Relaxed structures: P42/nmc ZrO2(100) on Fm-3m LiBr(100)

3 cells of ZrO2(100) on 4 of LiBr(100), with [001] along [001]; the film is strained by +4.6% and +0.9% in the plane and −1.1% along its normal. The learned potential PET-MAD placed the film on the substrate, for up to three pairs of terminations. DFT then relaxed up to 6 Å on each side of the interface, with the rest of the substrate held and the rest of the film rigid, and the same atoms of each slab alone.

The interface (28 Br, 28 Li, 66 O and 33 Zr atoms), relaxed in r2SCAN+rVV10:
155
Lattice="3.8478 3.8478 0 -7.6956 7.6956 0 0 0 51.2" pbc="T T F"
Br -1.922 5.768 6.72
Br 1.925 5.768 6.72
Br -5.77 9.615 6.72
Br -1.922 9.615 6.72
Li 0.002 0.001 6.955
Li -3.846 3.849 6.955
Li 0.002 3.849 6.955
Li -3.846 7.697 6.955
Li -1.912 1.931 9.434
Li -5.76 5.779 9.434
Li -1.912 5.779 9.434
Li -5.76 9.627 9.434
Br 0.002 3.845 9.518
Br -3.846 7.692 9.518
Br 0.002 7.692 9.518
Br -3.846 11.54 9.518
Li 0 0 12.2
Br -1.924 1.924 12.2
Br 1.924 1.924 12.2
Li -3.848 3.848 12.2
Li 0 3.848 12.2
Br -5.772 5.772 12.2
Br -1.924 5.772 12.2
Li -3.848 7.696 12.2
Br 0 0 14.921
Li -1.924 1.924 14.921
Li 1.924 1.924 14.921
Br -3.848 3.848 14.921
Br 0 3.848 14.921
Li -5.772 5.772 14.921
Li -1.924 5.772 14.921
Br -3.848 7.696 14.921
Li 0 0 17.642
Br -1.924 1.924 17.642
Br 1.924 1.924 17.642
Li -3.848 3.848 17.642
Li 0 3.848 17.642
Br -5.772 5.772 17.642
Br -1.924 5.772 17.642
Li -3.848 7.696 17.642
Li -5.5 5.8 20.122
Br -0.073 3.925 20.333
Li -1.861 5.817 20.335
Li 1.866 5.799 20.302
Br -3.85 11.448 20.317
Li 1.587 1.971 20.401
Br -3.813 3.893 20.45
Br -3.729 7.727 20.509
Li -3.83 9.758 22.229
Br 1.656 1.96 22.917
Br -1.503 6.255 24.072
Br 2.226 5.242 24.2
Br -2.427 10.018 24.198
Li 0.82 0.961 24.959
Li -1.374 3.926 25.168
Li -3.74 6.399 25.201
O 2.204 2.32 26.476
O 0.22 0.277 26.642
O -2.416 3.142 26.586
O -0.232 4.889 26.601
O -4.559 5.353 26.56
O -2.878 7.578 26.599
Zr 1.768 4.371 26.745
Zr -0.744 7.034 26.795
Zr -3.474 9.562 26.777
Zr 1.13 1.244 28.194
Zr -1.416 3.838 28.207
Zr -3.943 6.359 28.201
O 0.675 3.275 28.335
O -1.862 5.923 28.31
O -4.532 8.457 28.317
O -1.302 1.458 28.355
O -6.317 6.439 28.354
O -3.781 4.001 28.504
O 0.641 0.714 30.124
O 2.586 2.67 30.246
O -1.884 3.269 30.165
Zr 1.95 4.616 30.238
O -0.001 5.21 30.232
O -4.51 5.891 30.165
O -2.578 7.779 30.23
Zr -3.163 9.734 30.244
Zr -0.632 7.154 30.27
O -1.124 1.525 31.942
Zr 1.369 1.454 31.942
O 0.798 3.448 31.941
Zr -1.196 4.019 31.942
O -3.689 4.09 31.942
O -1.767 6.013 31.941
Zr -3.761 6.584 31.942
O -6.254 6.655 31.942
O -4.332 8.579 31.941
O 0.644 0.717 33.719
O 2.566 2.644 33.718
O -1.921 3.282 33.719
Zr 1.995 4.64 33.721
O 0.001 5.209 33.718
O -4.487 5.847 33.719
Zr -0.57 7.205 33.721
O -2.564 7.774 33.718
Zr -3.135 9.771 33.721
O -1.124 1.525 35.496
Zr 1.369 1.454 35.497
O 0.798 3.448 35.496
Zr -1.196 4.019 35.497
O -3.689 4.09 35.496
O -1.767 6.013 35.496
Zr -3.761 6.584 35.497
O -6.254 6.655 35.496
O -4.332 8.579 35.496
O 0.644 0.717 37.274
O 2.566 2.644 37.273
O -1.921 3.282 37.274
Zr 1.995 4.64 37.275
O 0.001 5.209 37.273
O -4.487 5.847 37.274
Zr -0.57 7.205 37.275
O -2.564 7.774 37.273
Zr -3.135 9.771 37.275
O -1.124 1.525 39.051
Zr 1.369 1.454 39.051
O 0.798 3.448 39.05
Zr -1.196 4.019 39.051
O -3.689 4.09 39.051
O -1.767 6.013 39.05
Zr -3.761 6.584 39.051
O -6.254 6.655 39.051
O -4.332 8.579 39.05
O 2.565 2.652 40.697
Zr 1.933 4.591 40.691
O 0 5.217 40.697
Zr -0.632 7.156 40.691
O -2.565 7.783 40.697
Zr -3.197 9.721 40.691
O 0.634 0.708 40.871
O -1.931 3.273 40.871
O -4.496 5.839 40.871
O 2.486 5.13 42.612
O -0.079 7.696 42.612
O -2.644 10.261 42.612
O 0.503 3.147 42.7
O -2.062 5.712 42.7
O -4.627 8.277 42.7
Zr 0.957 1.033 42.956
Zr -1.609 3.598 42.956
Zr -4.174 6.164 42.956
Zr 1.545 4.191 44.126
Zr -1.02 6.756 44.126
Zr -3.585 9.322 44.126
O 3.803 3.881 44.43
O 1.238 6.446 44.43
O -1.327 9.012 44.43
O 2.041 2.117 44.483
O -0.524 4.682 44.483
O -3.089 7.247 44.483

The strained slab of P42/nmc ZrO2(100) alone (66 O and 33 Zr atoms), relaxed in r2SCAN+rVV10:
99
Lattice="3.8478 3.8478 0 -7.6956 7.6956 0 0 0 32" pbc="T T F"
O 2.021 2.109 7.023
O -0.544 4.674 7.023
O -3.11 7.239 7.023
O 3.789 3.877 7.086
O 1.224 6.442 7.086
O -1.341 9.008 7.086
Zr 1.543 4.195 7.378
Zr -1.023 6.761 7.378
Zr -3.588 9.326 7.378
Zr 0.953 1.041 8.549
Zr -1.613 3.606 8.549
Zr -4.178 6.171 8.549
O 0.521 3.175 8.819
O -2.044 5.74 8.819
O -4.609 8.306 8.819
O 2.502 5.156 8.88
O -0.063 7.721 8.88
O -2.628 10.286 8.88
O 0.632 0.72 10.626
O -1.933 3.285 10.626
O -4.498 5.85 10.626
O 2.571 2.662 10.799
Zr 1.938 4.595 10.801
O 0.005 5.227 10.799
Zr -0.627 7.16 10.801
O -2.56 7.792 10.799
Zr -3.192 9.725 10.801
O -1.123 1.532 12.445
Zr 1.371 1.462 12.445
O 0.8 3.456 12.445
Zr -1.194 4.027 12.445
O -3.688 4.097 12.445
O -1.766 6.021 12.445
Zr -3.76 6.592 12.445
O -6.253 6.663 12.445
O -4.331 8.586 12.445
O 0.645 0.724 14.222
O 2.567 2.651 14.221
O -1.92 3.289 14.222
Zr 1.996 4.648 14.224
O 0.002 5.216 14.221
O -4.485 5.855 14.222
Zr -0.569 7.213 14.224
O -2.563 7.782 14.221
Zr -3.134 9.778 14.224
O -1.123 1.532 16
Zr 1.371 1.462 16
O 0.8 3.456 15.999
Zr -1.194 4.027 16
O -3.688 4.097 16
O -1.766 6.021 15.999
Zr -3.76 6.592 16
O -6.253 6.663 16
O -4.331 8.586 15.999
O 0.645 0.724 17.777
O 2.567 2.651 17.776
O -1.92 3.289 17.777
Zr 1.996 4.648 17.779
O 0.002 5.216 17.776
O -4.485 5.855 17.777
Zr -0.569 7.213 17.779
O -2.563 7.782 17.776
Zr -3.134 9.778 17.779
O -1.123 1.532 19.555
Zr 1.371 1.462 19.555
O 0.8 3.456 19.554
Zr -1.194 4.027 19.555
O -3.688 4.097 19.555
O -1.766 6.021 19.554
Zr -3.76 6.592 19.555
O -6.253 6.663 19.555
O -4.331 8.586 19.554
O 2.566 2.66 21.2
Zr 1.935 4.598 21.195
O 0.001 5.225 21.2
Zr -0.63 7.164 21.195
O -2.564 7.79 21.2
Zr -3.196 9.729 21.195
O 0.635 0.716 21.374
O -1.93 3.281 21.374
O -4.495 5.846 21.374
O 2.488 5.138 23.116
O -0.077 7.703 23.116
O -2.643 10.268 23.116
O 0.504 3.155 23.204
O -2.061 5.72 23.204
O -4.626 8.285 23.204
Zr 0.958 1.041 23.46
Zr -1.607 3.606 23.46
Zr -4.173 6.171 23.46
Zr 1.546 4.199 24.63
Zr -1.019 6.764 24.63
Zr -3.584 9.329 24.63
O 3.804 3.889 24.934
O 1.239 6.454 24.934
O -1.326 9.019 24.934
O 2.042 2.125 24.987
O -0.523 4.69 24.987
O -3.088 7.255 24.987
